Relaxed structures from a DFT study of the etch step (*N)3SiF + HF(g) + NH3(g) → (*N)2SiF2 + *NH + NH3(g) (HF breaking the Si-N back bond, with NH3 as the proton's relay) on amorphous Si3N4 with 4.3 NH2 and 4.3 NH per nm²

They can include metastable forms, forms that only their symmetry keeps from distorting, and reference structures, such as a clean host or a free molecule. Many lattices were held, and may come from another functional. Learned potentials proposed many of the starting structures, and made any amorphous part.

A slab (2 F, 30 H, 46 N and 31 Si atoms), relaxed in r2SCAN+rVV10 with the first 39 atoms held:
109
Lattice="10.7284 0 0 0.5929 10.8538 0 0 0 25" pbc="T T F"
H 2.188 4.547 6
H 5.754 2.33 6.18
H 10.494 4.261 6.169
H 3.997 7.335 6.398
H 6.981 8.052 6.418
H 3.483 2.948 6.589
H 6.258 10.457 6.727
H 5.228 4.859 6.786
Si 1.007 4.577 6.898
H 1.956 8.568 7.009
H 10.335 1.802 7.179
N 3.734 6.919 7.282
Si 5.192 1.868 7.478
N 3.711 2.662 7.536
N 8.811 6.255 7.483
H 2.967 10.382 7.474
N 5.474 0.144 7.553
H 8.732 0.884 7.606
H 11.187 8.916 7.608
N 0.959 6.191 7.706
Si 7.428 7.49 7.714
N 8.138 0.096 7.828
Si 4.791 5.75 7.882
Si 2.231 7.385 7.867
N 10.335 8.554 8.019
N 1.193 3.546 8.275
Si 10.277 6.88 8.401
N 3.258 10.443 8.433
Si 10.619 2.415 8.501
N 6.178 6.616 8.522
Si 6.697 0.455 8.707
N 6.376 2.136 8.839
Si 2.889 3.427 8.774
Si 9.291 9.658 8.783
Si 8.696 4.95 8.914
N 7.897 8.588 8.904
N 9.094 3.269 8.985
N 3.942 4.813 9.137
N 2.371 7.853 9.543
Si 2.222 0.783 9.631
N 0.527 1.142 9.564
Si 3.492 9.26 9.628
Si 7.471 3.046 9.843
N 9.81 5.965 9.794
N 7.275 4.758 9.878
N 3.046 2.259 9.994
N 4.997 8.633 10.016
Si 6.666 8.92 10.045
Si 6.448 6.213 10.209
N 9.658 10.434 10.292
N 7.105 10.536 10.362
Si 3.937 5.091 10.811
N 3.437 10.551 10.826
Si 10.46 0.331 10.935
Si 1.987 7.079 11.128
N 7.071 7.584 11.089
N 2.332 5.334 11.333
N 5.035 6.27 11.273
N 7.658 2.595 11.492
N 4.678 3.77 11.523
Si 10.069 5.77 11.46
Si 8.458 10.339 11.52
Si 3.697 2.428 11.563
Si 4.721 7.939 11.606
N 1.009 9.755 11.642
N 10.547 4.138 11.848
N 0.409 7.082 11.781
N 4.785 1.258 12.163
N 10.128 1.342 12.184
N 3.067 8.006 12.167
Si 4.498 10.66 12.196
Si 9.385 2.783 12.272
H 5.294 3.93 12.306
Si 1.463 4.185 12.383
Si 10.689 8.628 12.439
N 9.003 8.868 12.388
Si 6.458 1.772 12.525
Si 7.942 7.536 12.547
N 2.32 2.668 12.625
N 8.783 6.057 12.565
N 5.375 9.223 12.584
N 7.271 0.319 12.897
Si 2.189 9.448 12.852
H 8.341 5.258 13.002
H 4.741 5.772 13.332
N 3.215 10.735 13.435
H 5.301 9.082 13.585
H 7.902 0.279 13.687
Si 2.225 1.488 13.876
N 6.17 2.825 13.901
N 0.925 8.853 13.891
N 9.009 3.228 13.951
N 1.655 4.925 13.99
H 1.205 5.838 14.036
N 7.033 7.464 14.048
H 4.984 4.365 14.192
H 3.389 5.123 14.173
N 4.458 5.272 14.19
H 7.074 3.144 14.271
H 9.601 3.991 14.26
H 9.237 2.435 14.546
H 6.885 8.382 14.455
H 5.629 2.341 14.614
H 1.037 8.189 14.645
H 7.581 6.939 14.725
F 0.914 1.648 14.755
H 1.295 4.356 14.753
F 3.353 1.921 14.953
H 4.746 5.843 14.979

A slab (2 F, 30 H, 46 N and 31 Si atoms), relaxed in r2SCAN+rVV10 with the first 39 atoms held:
109
Lattice="10.7284 0 0 0.5929 10.8538 0 0 0 25" pbc="T T F"
H 2.188 4.547 6
H 5.754 2.33 6.18
H 10.494 4.261 6.169
H 3.997 7.335 6.398
H 6.981 8.052 6.418
H 3.483 2.948 6.589
H 6.258 10.457 6.727
H 5.228 4.859 6.786
Si 1.007 4.577 6.898
H 1.956 8.568 7.009
H 10.335 1.802 7.179
N 3.734 6.919 7.282
Si 5.192 1.868 7.478
N 3.711 2.662 7.536
N 8.811 6.255 7.483
H 2.967 10.382 7.474
N 5.474 0.144 7.553
H 8.732 0.884 7.606
H 11.187 8.916 7.608
N 0.959 6.191 7.706
Si 7.428 7.49 7.714
N 8.138 0.096 7.828
Si 4.791 5.75 7.882
Si 2.231 7.385 7.867
N 10.335 8.554 8.019
N 1.193 3.546 8.275
Si 10.277 6.88 8.401
N 3.258 10.443 8.433
Si 10.619 2.415 8.501
N 6.178 6.616 8.522
Si 6.697 0.455 8.707
N 6.376 2.136 8.839
Si 2.889 3.427 8.774
Si 9.291 9.658 8.783
Si 8.696 4.95 8.914
N 7.897 8.588 8.904
N 9.094 3.269 8.985
N 3.942 4.813 9.137
N 2.371 7.853 9.543
N 0.535 1.126 9.547
Si 2.25 0.791 9.618
Si 3.482 9.268 9.638
Si 7.487 3.037 9.829
N 9.796 5.958 9.782
N 7.272 4.747 9.889
N 3.082 2.253 9.983
N 4.978 8.628 10.003
Si 6.637 8.924 10.042
Si 6.425 6.208 10.216
N 7.112 10.536 10.347
N 9.662 10.495 10.318
Si 3.92 5.094 10.822
N 3.405 10.561 10.823
Si 10.528 0.281 10.919
Si 1.96 7.074 11.092
N 7.04 7.596 11.102
N 2.292 5.34 11.26
N 5.016 6.279 11.258
Si 10.029 5.766 11.442
N 7.747 2.489 11.46
Si 8.441 10.326 11.514
Si 3.609 2.427 11.617
N 4.604 3.779 11.62
Si 4.692 7.949 11.619
N 11.097 7.074 11.706
N 0.953 9.72 11.711
N 10.501 4.145 11.845
N 3.029 7.988 12.146
N 10.456 1.426 12.202
N 4.72 1.27 12.254
Si 9.419 2.781 12.256
Si 1.447 4.216 12.337
Si 4.338 10.708 12.297
N 8.964 8.863 12.403
Si 6.432 1.756 12.516
H 5.08 4.024 12.478
N 8.726 6.04 12.522
Si 10.644 8.561 12.455
N 2.178 2.648 12.56
Si 7.912 7.524 12.552
N 5.25 9.283 12.591
N 7.372 0.383 12.887
Si 2.138 9.351 12.921
H 8.572 5.344 13.24
Si 1.091 1.306 13.444
N 2.948 10.83 13.386
H 5.753 9.13 13.459
H 7.935 10.696 13.739
H 1.524 6.081 13.751
N 6.254 2.825 13.908
N 9.045 3.122 13.94
N 1.61 5.077 13.89
N 0.893 8.633 13.892
N 7.023 7.638 14.043
H 7.155 3.289 14.085
H 3.163 2.885 14.164
H 6.374 6.887 14.251
F 0.113 0.413 14.441
H 8.913 2.247 14.446
H 9.848 3.557 14.38
H 4.631 3.593 14.564
H 3.031 4.406 14.629
H 0.944 4.796 14.603
H 0.998 7.938 14.614
H 6.088 2.229 14.72
F 1.115 2.422 14.706
N 3.629 3.542 14.838
H 7.609 7.793 14.855
H 3.5 3.213 15.788

A slab (2 F, 30 H, 46 N and 31 Si atoms), relaxed in r2SCAN+rVV10 with the first 39 atoms held:
109
Lattice="10.7284 0 0 0.5929 10.8538 0 0 0 25" pbc="T T F"
H 2.188 4.547 6
H 5.754 2.33 6.18
H 10.494 4.261 6.169
H 3.997 7.335 6.398
H 6.981 8.052 6.418
H 3.483 2.948 6.589
H 6.258 10.457 6.727
H 5.228 4.859 6.786
Si 1.007 4.577 6.898
H 1.956 8.568 7.009
H 10.335 1.802 7.179
N 3.734 6.919 7.282
Si 5.192 1.868 7.478
N 3.711 2.662 7.536
N 8.811 6.255 7.483
H 2.967 10.382 7.474
N 5.474 0.144 7.553
H 8.732 0.884 7.606
H 11.187 8.916 7.608
N 0.959 6.191 7.706
Si 7.428 7.49 7.714
N 8.138 0.096 7.828
Si 4.791 5.75 7.882
Si 2.231 7.385 7.867
N 10.335 8.554 8.019
N 1.193 3.546 8.275
Si 10.277 6.88 8.401
N 3.258 10.443 8.433
Si 10.619 2.415 8.501
N 6.178 6.616 8.522
Si 6.697 0.455 8.707
N 6.376 2.136 8.839
Si 2.889 3.427 8.774
Si 9.291 9.658 8.783
Si 8.696 4.95 8.914
N 7.897 8.588 8.904
N 9.094 3.269 8.985
N 3.942 4.813 9.137
N 2.371 7.853 9.543
Si 2.238 0.787 9.629
N 0.523 1.125 9.569
Si 3.478 9.268 9.646
Si 7.495 3.03 9.847
N 9.802 5.947 9.774
N 7.279 4.745 9.894
N 3.049 2.258 9.997
N 4.979 8.644 10.009
Si 6.639 8.929 10.039
Si 6.431 6.205 10.216
N 9.671 10.47 10.326
N 7.122 10.535 10.35
Si 3.962 5.083 10.819
N 3.372 10.561 10.845
Si 10.54 0.236 10.924
Si 1.977 7.049 11.072
N 7.026 7.606 11.11
N 2.333 5.339 11.26
N 5.028 6.286 11.255
Si 10.042 5.722 11.427
N 7.801 2.45 11.46
N 4.766 3.762 11.488
Si 8.445 10.305 11.521
Si 3.734 2.449 11.558
Si 4.719 7.951 11.623
N 0.384 7.03 11.684
N 0.945 9.67 11.727
N 10.549 4.094 11.811
N 3.046 7.952 12.127
N 4.721 1.249 12.263
N 10.478 1.354 12.264
Si 9.445 2.761 12.27
Si 4.289 10.72 12.333
H 5.207 3.973 12.383
Si 1.478 4.28 12.358
Si 10.636 8.498 12.449
N 8.968 8.829 12.402
N 8.739 6.006 12.501
Si 7.918 7.489 12.549
Si 6.455 1.745 12.566
N 2.37 2.795 12.574
N 5.197 9.291 12.629
N 7.391 0.356 12.895
Si 2.143 9.239 12.909
H 8.571 5.294 13.204
H 5.779 9.164 13.449
N 2.852 10.753 13.432
H 2.753 2.864 13.518
Si 0.842 0.967 13.594
N 6.218 2.838 13.84
H 7.991 10.707 13.77
N 9.053 3.167 13.918
N 1.581 5.047 13.92
H 1.528 6.059 13.861
N 0.895 8.543 13.88
N 7.013 7.597 14.022
H 6.959 3.446 14.155
H 6.35 6.855 14.217
H 8.65 2.397 14.447
H 5.363 2.873 14.394
H 9.881 3.462 14.423
F 10.59 0.204 14.612
F 1.091 2.197 14.624
H 0.955 4.727 14.648
H 0.968 7.883 14.636
H 7.573 7.761 14.849
H 3.158 4.167 15.194
N 3.733 3.409 15.568
H 3.09 2.706 15.918
H 4.236 3.771 16.37

A slab (2 F, 30 H, 46 N and 31 Si atoms), relaxed in r2SCAN+rVV10 with the first 39 atoms held:
109
Lattice="10.7284 0 0 0.5929 10.8538 0 0 0 25" pbc="T T F"
H 2.188 4.547 6
H 5.754 2.33 6.18
H 10.494 4.261 6.169
H 3.997 7.335 6.398
H 6.981 8.052 6.418
H 3.483 2.948 6.589
H 6.258 10.457 6.727
H 5.228 4.859 6.786
Si 1.007 4.577 6.898
H 1.956 8.568 7.009
H 10.335 1.802 7.179
N 3.734 6.919 7.282
Si 5.192 1.868 7.478
N 3.711 2.662 7.536
N 8.811 6.255 7.483
H 2.967 10.382 7.474
N 5.474 0.144 7.553
H 8.732 0.884 7.606
H 11.187 8.916 7.608
N 0.959 6.191 7.706
Si 7.428 7.49 7.714
N 8.138 0.096 7.828
Si 4.791 5.75 7.882
Si 2.231 7.385 7.867
N 10.335 8.554 8.019
N 1.193 3.546 8.275
Si 10.277 6.88 8.401
N 3.258 10.443 8.433
Si 10.619 2.415 8.501
N 6.178 6.616 8.522
Si 6.697 0.455 8.707
N 6.376 2.136 8.839
Si 2.889 3.427 8.774
Si 9.291 9.658 8.783
Si 8.696 4.95 8.914
N 7.897 8.588 8.904
N 9.094 3.269 8.985
N 3.942 4.813 9.137
N 2.371 7.853 9.543
Si 2.267 0.796 9.616
N 0.545 1.139 9.557
Si 3.484 9.26 9.63
Si 7.5 3.027 9.841
N 9.792 5.973 9.784
N 7.274 4.738 9.894
N 3.075 2.265 10.004
N 4.979 8.627 9.993
Si 6.637 8.915 10.036
Si 6.424 6.2 10.219
N 7.096 10.531 10.338
N 9.641 10.542 10.307
Si 3.919 5.094 10.825
N 3.434 10.562 10.808
Si 10.53 0.263 10.884
Si 1.966 7.065 11.105
N 7.022 7.596 11.106
N 5.009 6.283 11.245
N 2.297 5.34 11.282
Si 10.023 5.753 11.44
N 7.802 2.451 11.466
Si 8.421 10.344 11.496
Si 3.657 2.455 11.627
N 4.639 3.794 11.6
Si 4.71 7.946 11.611
N 0.971 9.673 11.579
N 10.517 4.118 11.784
N 11.109 7.049 11.76
N 3.04 7.994 12.138
N 4.742 1.276 12.254
N 10.492 1.35 12.263
Si 9.449 2.78 12.279
N 8.96 8.869 12.338
Si 4.384 10.707 12.265
Si 1.429 4.26 12.388
Si 10.633 8.579 12.407
Si 6.456 1.782 12.545
H 5.11 4.016 12.475
N 8.711 6.027 12.501
N 2.223 2.713 12.594
Si 7.912 7.521 12.555
N 5.26 9.28 12.592
Si 2.142 9.364 12.823
N 7.372 0.377 12.91
Si 1.287 1.389 13.189
H 8.613 5.368 13.266
N 2.933 10.838 13.306
H 5.776 9.101 13.453
H 7.639 10.578 13.617
N 6.235 2.906 13.816
N 9.104 3.215 13.925
N 0.853 8.837 13.85
N 1.299 4.856 14.002
N 7.062 7.694 14.046
H 1.004 5.816 14.13
H 7.038 3.412 14.172
H 9.925 3.661 14.338
H 6.41 6.958 14.294
H 8.836 2.447 14.53
H 5.509 2.742 14.498
H 8.913 0.091 14.557
H 2.052 4.635 14.639
F 0.83 1.702 14.694
H 0.872 8.236 14.661
H 7.713 7.839 14.823
N 9.779 10.664 15.5
H 10.782 10.817 15.557
H 9.491 9.255 15.682
F 9.291 8.247 15.785
H 8.731 0.43 16.162

A slab (2 F, 30 H, 46 N and 31 Si atoms), relaxed in r2SCAN+rVV10 with the first 39 atoms held:
109
Lattice="10.7284 0 0 0.5929 10.8538 0 0 0 25" pbc="T T F"
H 2.188 4.547 6
H 5.754 2.33 6.18
H 10.494 4.261 6.169
H 3.997 7.335 6.398
H 6.981 8.052 6.418
H 3.483 2.948 6.589
H 6.258 10.457 6.727
H 5.228 4.859 6.786
Si 1.007 4.577 6.898
H 1.956 8.568 7.009
H 10.335 1.802 7.179
N 3.734 6.919 7.282
Si 5.192 1.868 7.478
N 3.711 2.662 7.536
N 8.811 6.255 7.483
H 2.967 10.382 7.474
N 5.474 0.144 7.553
H 8.732 0.884 7.606
H 11.187 8.916 7.608
N 0.959 6.191 7.706
Si 7.428 7.49 7.714
N 8.138 0.096 7.828
Si 4.791 5.75 7.882
Si 2.231 7.385 7.867
N 10.335 8.554 8.019
N 1.193 3.546 8.275
Si 10.277 6.88 8.401
N 3.258 10.443 8.433
Si 10.619 2.415 8.501
N 6.178 6.616 8.522
Si 6.697 0.455 8.707
N 6.376 2.136 8.839
Si 2.889 3.427 8.774
Si 9.291 9.658 8.783
Si 8.696 4.95 8.914
N 7.897 8.588 8.904
N 9.094 3.269 8.985
N 3.942 4.813 9.137
N 2.371 7.853 9.543
Si 2.267 0.796 9.616
N 0.545 1.138 9.557
Si 3.485 9.26 9.629
Si 7.5 3.028 9.841
N 9.793 5.973 9.784
N 7.274 4.738 9.895
N 3.076 2.264 10.004
N 4.979 8.627 9.993
Si 6.637 8.915 10.036
Si 6.424 6.2 10.219
N 7.096 10.531 10.338
N 9.641 10.542 10.308
Si 3.919 5.095 10.825
N 3.435 10.561 10.808
Si 10.53 0.263 10.884
Si 1.965 7.066 11.105
N 7.023 7.595 11.105
N 5.009 6.283 11.245
N 2.297 5.341 11.282
Si 10.023 5.753 11.441
N 7.802 2.451 11.466
Si 8.421 10.344 11.497
Si 3.657 2.455 11.627
N 4.639 3.794 11.601
Si 4.709 7.946 11.611
N 0.97 9.673 11.58
N 10.516 4.118 11.785
N 11.109 7.05 11.761
N 3.039 7.994 12.138
N 4.742 1.275 12.254
N 10.492 1.351 12.263
Si 9.449 2.779 12.279
N 8.959 8.87 12.341
Si 4.383 10.707 12.265
Si 1.429 4.26 12.388
Si 10.632 8.579 12.408
Si 6.456 1.783 12.545
H 5.11 4.017 12.475
N 8.711 6.027 12.501
N 2.222 2.713 12.594
Si 7.912 7.521 12.554
N 5.259 9.28 12.593
Si 2.142 9.365 12.823
N 7.371 0.378 12.91
Si 1.287 1.389 13.189
H 8.615 5.37 13.269
N 2.932 10.838 13.306
H 5.776 9.099 13.453
H 7.637 10.577 13.616
N 6.234 2.906 13.816
N 9.105 3.215 13.926
N 0.854 8.838 13.851
N 1.3 4.857 14.002
N 7.058 7.692 14.044
H 1.007 5.818 14.128
H 7.037 3.411 14.172
H 9.925 3.663 14.336
H 6.405 6.957 14.289
H 8.84 2.447 14.532
H 5.51 2.741 14.499
H 8.909 0.097 14.556
H 2.057 4.638 14.636
F 0.831 1.701 14.695
H 0.873 8.237 14.663
H 7.708 7.836 14.823
N 9.772 10.665 15.499
H 10.775 10.814 15.56
H 9.484 9.256 15.673
F 9.287 8.246 15.774
H 8.724 0.429 16.163

A slab (2 F, 30 H, 46 N and 31 Si atoms), relaxed in r2SCAN+rVV10 with the first 39 atoms held:
109
Lattice="10.7284 0 0 0.5929 10.8538 0 0 0 25" pbc="T T F"
H 2.188 4.547 6
H 5.754 2.33 6.18
H 10.494 4.261 6.169
H 3.997 7.335 6.398
H 6.981 8.052 6.418
H 3.483 2.948 6.589
H 6.258 10.457 6.727
H 5.228 4.859 6.786
Si 1.007 4.577 6.898
H 1.956 8.568 7.009
H 10.335 1.802 7.179
N 3.734 6.919 7.282
Si 5.192 1.868 7.478
N 3.711 2.662 7.536
N 8.811 6.255 7.483
H 2.967 10.382 7.474
N 5.474 0.144 7.553
H 8.732 0.884 7.606
H 11.187 8.916 7.608
N 0.959 6.191 7.706
Si 7.428 7.49 7.714
N 8.138 0.096 7.828
Si 4.791 5.75 7.882
Si 2.231 7.385 7.867
N 10.335 8.554 8.019
N 1.193 3.546 8.275
Si 10.277 6.88 8.401
N 3.258 10.443 8.433
Si 10.619 2.415 8.501
N 6.178 6.616 8.522
Si 6.697 0.455 8.707
N 6.376 2.136 8.839
Si 2.889 3.427 8.774
Si 9.291 9.658 8.783
Si 8.696 4.95 8.914
N 7.897 8.588 8.904
N 9.094 3.269 8.985
N 3.942 4.813 9.137
N 2.371 7.853 9.543
Si 2.261 0.793 9.618
N 0.538 1.138 9.565
Si 3.49 9.259 9.632
Si 7.498 3.032 9.838
N 9.797 5.968 9.781
N 7.273 4.741 9.887
N 3.074 2.259 9.998
N 4.983 8.632 10.015
Si 6.644 8.913 10.043
Si 6.428 6.203 10.22
N 7.097 10.531 10.34
N 9.636 10.527 10.317
Si 3.928 5.091 10.824
N 3.419 10.557 10.814
Si 10.516 0.268 10.892
Si 1.973 7.055 11.101
N 7.038 7.591 11.104
N 5.013 6.282 11.244
N 2.303 5.334 11.281
Si 10.019 5.742 11.434
N 7.799 2.471 11.463
Si 8.413 10.336 11.515
Si 3.664 2.45 11.617
N 4.644 3.789 11.594
Si 4.723 7.94 11.631
N 0.95 9.683 11.615
N 10.519 4.11 11.784
N 0.384 7.036 11.755
N 3.039 7.987 12.143
N 4.74 1.271 12.245
N 10.485 1.354 12.276
Si 9.435 2.783 12.277
Si 4.381 10.708 12.266
Si 1.432 4.248 12.377
Si 10.626 8.556 12.397
N 8.956 8.858 12.362
Si 6.461 1.775 12.542
H 5.11 3.999 12.477
N 8.703 6.004 12.489
N 2.227 2.706 12.58
Si 7.907 7.501 12.575
N 5.264 9.283 12.606
Si 2.145 9.355 12.818
N 7.377 0.386 12.9
Si 1.292 1.393 13.189
H 8.638 5.345 13.26
N 2.923 10.83 13.313
H 5.651 9.121 13.529
H 7.755 10.67 13.726
N 6.218 2.912 13.803
N 9.093 3.242 13.919
N 0.866 8.764 13.869
N 1.303 4.835 13.998
H 6.999 3.466 14.128
H 0.983 5.789 14.109
N 7.075 7.578 14.057
H 9.935 3.613 14.361
H 9.321 0.535 14.508
H 8.678 2.553 14.533
H 5.561 2.679 14.534
H 6.745 6.742 14.514
H 1.028 7.999 14.514
H 2.09 4.662 14.61
F 0.843 1.73 14.691
H 7.285 8.336 14.712
H 10.579 9.984 14.967
N 9.932 10.727 15.285
F 7.647 9.96 15.416
H 8.776 10.311 15.433
H 9.748 0.344 16.086

A slab (2 F, 30 H, 46 N and 31 Si atoms), relaxed in r2SCAN+rVV10 with the first 39 atoms held:
109
Lattice="10.7284 0 0 0.5929 10.8538 0 0 0 25" pbc="T T F"
H 2.188 4.547 6
H 5.754 2.33 6.18
H 10.494 4.261 6.169
H 3.997 7.335 6.398
H 6.981 8.052 6.418
H 3.483 2.948 6.589
H 6.258 10.457 6.727
H 5.228 4.859 6.786
Si 1.007 4.577 6.898
H 1.956 8.568 7.009
H 10.335 1.802 7.179
N 3.734 6.919 7.282
Si 5.192 1.868 7.478
N 3.711 2.662 7.536
N 8.811 6.255 7.483
H 2.967 10.382 7.474
N 5.474 0.144 7.553
H 8.732 0.884 7.606
H 11.187 8.916 7.608
N 0.959 6.191 7.706
Si 7.428 7.49 7.714
N 8.138 0.096 7.828
Si 4.791 5.75 7.882
Si 2.231 7.385 7.867
N 10.335 8.554 8.019
N 1.193 3.546 8.275
Si 10.277 6.88 8.401
N 3.258 10.443 8.433
Si 10.619 2.415 8.501
N 6.178 6.616 8.522
Si 6.697 0.455 8.707
N 6.376 2.136 8.839
Si 2.889 3.427 8.774
Si 9.291 9.658 8.783
Si 8.696 4.95 8.914
N 7.897 8.588 8.904
N 9.094 3.269 8.985
N 3.942 4.813 9.137
N 2.371 7.853 9.543
Si 2.262 0.8 9.613
N 0.542 1.135 9.552
Si 3.478 9.264 9.634
Si 7.499 3.027 9.844
N 9.791 5.974 9.785
N 7.274 4.741 9.894
N 3.082 2.261 9.996
N 4.982 8.655 10.032
Si 6.646 8.916 10.036
Si 6.418 6.195 10.216
N 7.1 10.529 10.346
N 9.644 10.526 10.306
Si 3.915 5.086 10.826
N 3.413 10.562 10.811
Si 10.528 0.26 10.885
Si 1.962 7.055 11.106
N 7.014 7.592 11.104
N 5 6.282 11.238
N 2.294 5.334 11.287
Si 10.027 5.739 11.441
N 7.798 2.454 11.458
Si 8.427 10.342 11.504
Si 3.659 2.447 11.625
N 4.637 3.79 11.605
Si 4.713 7.94 11.62
N 0.963 9.663 11.586
N 10.511 4.104 11.771
N 11.107 7.04 11.76
N 4.746 1.259 12.23
N 3.036 7.978 12.159
N 10.496 1.342 12.256
Si 9.442 2.761 12.274
N 8.952 8.854 12.336
Si 4.375 10.708 12.257
Si 1.423 4.234 12.387
Si 10.627 8.567 12.406
H 5.103 4.013 12.482
N 8.728 6.023 12.523
Si 7.911 7.504 12.54
Si 6.458 1.776 12.567
N 2.215 2.687 12.566
N 5.259 9.261 12.657
Si 2.127 9.363 12.829
N 7.401 0.387 12.891
Si 1.282 1.381 13.202
H 8.528 5.273 13.18
N 2.936 10.818 13.316
H 5.175 9.071 13.652
H 7.953 10.712 13.75
N 6.233 2.861 13.846
N 9.095 3.215 13.913
N 0.842 8.813 13.858
N 1.309 4.801 14.003
H 3.61 6.612 13.987
N 7.059 7.485 14.065
H 7 3.43 14.177
H 1.004 5.747 14.185
H 9.934 3.62 14.331
H 5.386 2.931 14.398
H 8.789 2.457 14.515
H 5.191 6.617 14.461
H 6.933 8.398 14.484
F 0.826 1.712 14.69
H 2.026 4.488 14.651
N 4.243 6.338 14.741
H 7.562 6.915 14.74
H 0.912 8.193 14.651
H 4.096 4.926 15.05
F 3.919 3.94 15.282
H 3.994 6.883 15.561

A slab (2 F, 27 H, 45 N and 31 Si atoms), relaxed in r2SCAN+rVV10 with the first 39 atoms held:
105
Lattice="10.7284 0 0 0.5929 10.8538 0 0 0 25" pbc="T T F"
H 2.188 4.547 6
H 5.754 2.33 6.18
H 10.494 4.261 6.169
H 3.997 7.335 6.398
H 6.981 8.052 6.418
H 3.483 2.948 6.589
H 6.258 10.457 6.727
H 5.228 4.859 6.786
Si 1.007 4.577 6.898
H 1.956 8.568 7.009
H 10.335 1.802 7.179
N 3.734 6.919 7.282
Si 5.192 1.868 7.478
N 3.711 2.662 7.536
N 8.811 6.255 7.483
H 2.967 10.382 7.474
N 5.474 0.144 7.553
H 8.732 0.884 7.606
H 11.187 8.916 7.608
N 0.959 6.191 7.706
Si 7.428 7.49 7.714
N 8.138 0.096 7.828
Si 4.791 5.75 7.882
Si 2.231 7.385 7.867
N 10.335 8.554 8.019
N 1.193 3.546 8.275
Si 10.277 6.88 8.401
N 3.258 10.443 8.433
Si 10.619 2.415 8.501
N 6.178 6.616 8.522
Si 6.697 0.455 8.707
N 6.376 2.136 8.839
Si 2.889 3.427 8.774
Si 9.291 9.658 8.783
Si 8.696 4.95 8.914
N 7.897 8.588 8.904
N 9.094 3.269 8.985
N 3.942 4.813 9.137
N 2.371 7.853 9.543
Si 2.255 0.785 9.64
N 0.539 1.158 9.59
Si 3.5 9.253 9.627
Si 7.46 3.052 9.837
N 9.807 5.971 9.782
N 7.271 4.753 9.861
N 3.064 2.265 10
N 4.999 8.62 9.996
Si 6.661 8.907 10.053
Si 6.444 6.206 10.209
N 9.667 10.44 10.302
N 7.119 10.528 10.346
Si 3.943 5.087 10.832
N 3.444 10.547 10.828
Si 10.488 0.305 10.898
Si 2.002 7.06 11.133
N 7.114 7.56 11.076
N 5.034 6.283 11.245
N 2.329 5.322 11.342
Si 10.085 5.767 11.426
N 7.673 2.588 11.486
Si 8.443 10.303 11.511
Si 3.71 2.439 11.581
N 4.696 3.784 11.58
Si 4.713 7.932 11.606
N 0.99 9.807 11.723
N 10.546 4.12 11.782
N 0.414 7.09 11.762
N 4.796 1.257 12.16
N 10.176 1.413 12.168
N 3.061 8.024 12.151
Si 4.511 10.657 12.207
Si 9.314 2.887 12.257
Si 1.445 4.17 12.42
N 9.005 8.863 12.418
H 5.115 4.028 12.474
N 8.752 5.997 12.486
Si 7.964 7.501 12.544
Si 10.695 8.611 12.464
N 5.405 9.233 12.511
Si 6.465 1.773 12.567
N 2.33 2.658 12.636
N 7.363 0.356 12.858
Si 2.212 9.431 12.886
H 10.069 0.92 13.049
H 8.884 5.512 13.364
N 3.23 10.733 13.437
H 5.746 9.063 13.452
H 7.609 0.019 13.775
Si 2.22 1.479 13.888
N 8.965 3.125 13.936
N 0.941 8.82 13.912
N 6.138 2.71 13.981
N 1.312 4.734 14.048
N 7.105 7.563 14.044
H 8.27 3.825 14.154
H 0.863 5.633 14.179
H 5.253 2.48 14.419
H 6.645 6.729 14.382
H 9.801 3.29 14.491
H 2.153 4.699 14.612
H 1.08 8.12 14.628
F 0.829 1.519 14.652
H 6.873 2.71 14.675
H 7.545 8.058 14.807
F 3.264 1.925 15.022

A slab (2 F, 27 H, 45 N and 31 Si atoms), relaxed in r2SCAN+rVV10 with the first 39 atoms held:
105
Lattice="10.7284 0 0 0.5929 10.8538 0 0 0 25" pbc="T T F"
H 2.188 4.547 6
H 5.754 2.33 6.18
H 10.494 4.261 6.169
H 3.997 7.335 6.398
H 6.981 8.052 6.418
H 3.483 2.948 6.589
H 6.258 10.457 6.727
H 5.228 4.859 6.786
Si 1.007 4.577 6.898
H 1.956 8.568 7.009
H 10.335 1.802 7.179
N 3.734 6.919 7.282
Si 5.192 1.868 7.478
N 3.711 2.662 7.536
N 8.811 6.255 7.483
H 2.967 10.382 7.474
N 5.474 0.144 7.553
H 8.732 0.884 7.606
H 11.187 8.916 7.608
N 0.959 6.191 7.706
Si 7.428 7.49 7.714
N 8.138 0.096 7.828
Si 4.791 5.75 7.882
Si 2.231 7.385 7.867
N 10.335 8.554 8.019
N 1.193 3.546 8.275
Si 10.277 6.88 8.401
N 3.258 10.443 8.433
Si 10.619 2.415 8.501
N 6.178 6.616 8.522
Si 6.697 0.455 8.707
N 6.376 2.136 8.839
Si 2.889 3.427 8.774
Si 9.291 9.658 8.783
Si 8.696 4.95 8.914
N 7.897 8.588 8.904
N 9.094 3.269 8.985
N 3.942 4.813 9.137
N 2.371 7.853 9.543
Si 2.239 0.788 9.629
N 0.524 1.127 9.572
Si 3.477 9.268 9.646
Si 7.495 3.032 9.846
N 9.799 5.951 9.774
N 7.279 4.745 9.894
N 3.053 2.259 9.998
N 4.979 8.645 10.008
Si 6.638 8.929 10.038
Si 6.43 6.204 10.215
N 9.672 10.469 10.325
N 7.123 10.535 10.351
Si 3.96 5.081 10.82
N 3.373 10.563 10.845
Si 10.543 0.232 10.925
Si 1.977 7.045 11.073
N 7.022 7.606 11.111
N 2.327 5.335 11.248
N 5.026 6.284 11.253
Si 10.041 5.718 11.425
N 7.8 2.452 11.462
N 4.769 3.762 11.493
Si 8.448 10.297 11.519
Si 3.735 2.45 11.561
Si 4.72 7.949 11.622
N 0.386 7.022 11.692
N 0.946 9.664 11.724
N 10.549 4.091 11.793
N 3.048 7.952 12.123
N 4.722 1.25 12.274
N 10.478 1.346 12.271
Si 9.459 2.762 12.272
Si 4.287 10.717 12.333
H 5.195 3.977 12.395
Si 1.477 4.284 12.362
N 8.969 8.823 12.4
Si 6.466 1.737 12.548
N 8.734 6.001 12.496
Si 7.916 7.485 12.549
Si 10.637 8.493 12.451
N 2.368 2.795 12.571
N 5.198 9.291 12.627
N 7.396 0.35 12.893
Si 2.144 9.233 12.908
H 8.558 5.293 13.2
H 5.778 9.16 13.449
N 2.851 10.746 13.433
H 2.72 2.858 13.526
Si 0.839 0.955 13.605
N 6.235 2.859 13.823
H 7.99 10.695 13.765
N 9.087 3.171 13.926
N 1.58 5.015 13.918
N 0.895 8.545 13.88
H 1.399 6.007 13.98
N 7.016 7.596 14.024
H 7.048 3.344 14.184
H 6.35 6.86 14.231
H 9.878 3.632 14.364
H 8.843 2.374 14.508
H 5.547 2.648 14.53
F 10.577 0.201 14.621
F 1.114 2.175 14.633
H 0.962 7.912 14.659
H 1.3 4.521 14.752
H 7.575 7.773 14.85
